Relaxed surfaces of Ca3TeO6 (R-3)

Miller indices refer to the conventional cell with roughly a = 9.4 Å, c = 11.0 Å. A slab's termination, or an adsorbate's site, needn't be the most stable one. Unless it was free, the lattice is the bulk crystal's, which may come from another functional.

A (01-12) slab with H2O added as an adsorbate (Ca12H2O25Te4), relaxed in r2SCAN with the first 21 atoms held:
43
Lattice="6.5547 0 0 0 9.392 0 0 0 23.0462" pbc="T T F"
O 3.528 3.705 6.424
O 6.472 8.398 6.378
Ca 4.729 7.059 6.607
Ca 5.878 3.671 6.719
O 5.628 1.584 6.955
O 2.649 6.324 7.042
Ca 3.34 1.545 7.218
Te 6.184 0.03 7.915
O 1.132 4.086 7.945
O 4.278 8.868 7.864
Te 2.984 4.708 7.984
O 4.901 5.256 8.047
O 1.464 0.631 8.09
Ca 2.395 7.959 8.809
O 3.339 3.077 9.003
O 0.058 7.864 9.044
Ca 0.087 5.591 9.508
O 5.838 0.964 9.605
O 2.525 5.683 9.602
Ca 1.194 2.331 9.729
Ca 4.491 2.365 10.817
O 6.39 3.748 10.918
O 3.187 8.373 10.93
Ca 5.609 8.495 11.032
O 2.368 1.627 11.508
O 5.653 6.223 11.597
Ca 3.293 6.091 11.725
O 0.839 8.818 12.415
O 4.221 4.058 12.474
Te 2.71 9.391 12.511
O 4.557 0.608 12.562
Te 6.071 4.602 12.652
O 1.412 5.174 12.71
Ca 2.338 3.107 13.355
O 0.046 2.998 13.531
O 3.08 7.775 13.503
Ca 6.332 0.862 13.918
Ca 0.943 7.057 13.898
O 2.168 0.949 14.092
O 5.82 5.547 14.267
H 4.48 8.128 14.305
H 5.374 7.023 14.725
O 5.383 8.037 14.75
